Relaxed surfaces of Al2NiPd (Fm-3m)

Miller indices refer to the conventional cell with roughly a = 5.9 Å. A slab's termination, or an adsorbate's site, needn't be the most stable one. Unless it was free, the lattice is the bulk crystal's, which may come from another functional.

A (110) slab (8 Al, 4 Ni and 4 Pd atoms), relaxed in RPBE:
16
Lattice="4.265 0 0 0 6.0316 0 0 0 20.6775" pbc="T T F"
Al 2.132 1.459 7.104
Pd 0 3.016 7.137
Al 2.132 4.573 7.104
Ni 0 0 7.283
Al 0 1.523 9.21
Al 0 4.509 9.21
Ni 2.132 3.016 9.329
Pd 2.132 0 9.369
Ni 0 0 11.349
Pd 0 3.016 11.309
Al 2.132 1.493 11.467
Al 2.132 4.539 11.467
Ni 2.132 3.016 13.395
Pd 2.132 0 13.54
Al 0 1.557 13.573
Al 0 4.475 13.573

A (110) slab with CO added as an adsorbate (16 Al, 1 C, 8 Ni, 1 O and 8 Pd atoms), relaxed in RPBE with the first 16 atoms held:
34
Lattice="4.265 6.0316 0 -4.265 6.0316 0 0 0 20.6775" pbc="T T F"
Pd 0 3.016 5.887
Al -2.132 4.573 5.854
Al 2.132 4.573 5.854
Al -2.132 7.491 5.854
Al 2.132 7.491 5.854
Pd 0 9.047 5.887
Ni 0 0 6.033
Ni 0 6.032 6.033
Al 0 1.523 7.96
Al 0 4.509 7.96
Al 0 7.554 7.96
Al 0 10.54 7.96
Ni -2.132 3.016 8.079
Ni 2.132 3.016 8.079
Pd -2.132 6.032 8.119
Pd 2.132 6.032 8.119
Pd 0.03 3.016 10.099
Ni -0.002 6.032 10.088
Ni 4.263 6.031 10.088
Pd -0.035 9.048 10.097
Al -2.135 4.522 10.192
Al 2.13 4.53 10.235
Al -2.135 7.533 10.235
Al 2.13 7.541 10.192
Ni 2.128 9.048 12.14
Al -0.043 1.531 12.296
Al -0.042 4.501 12.297
Pd -2.137 6.019 12.268
Pd 2.128 6.044 12.269
Al 0.035 7.563 12.296
Al 0.034 10.532 12.296
Ni 2.128 3.017 12.426
C 2.126 3.016 14.207
O 2.126 3.016 15.367
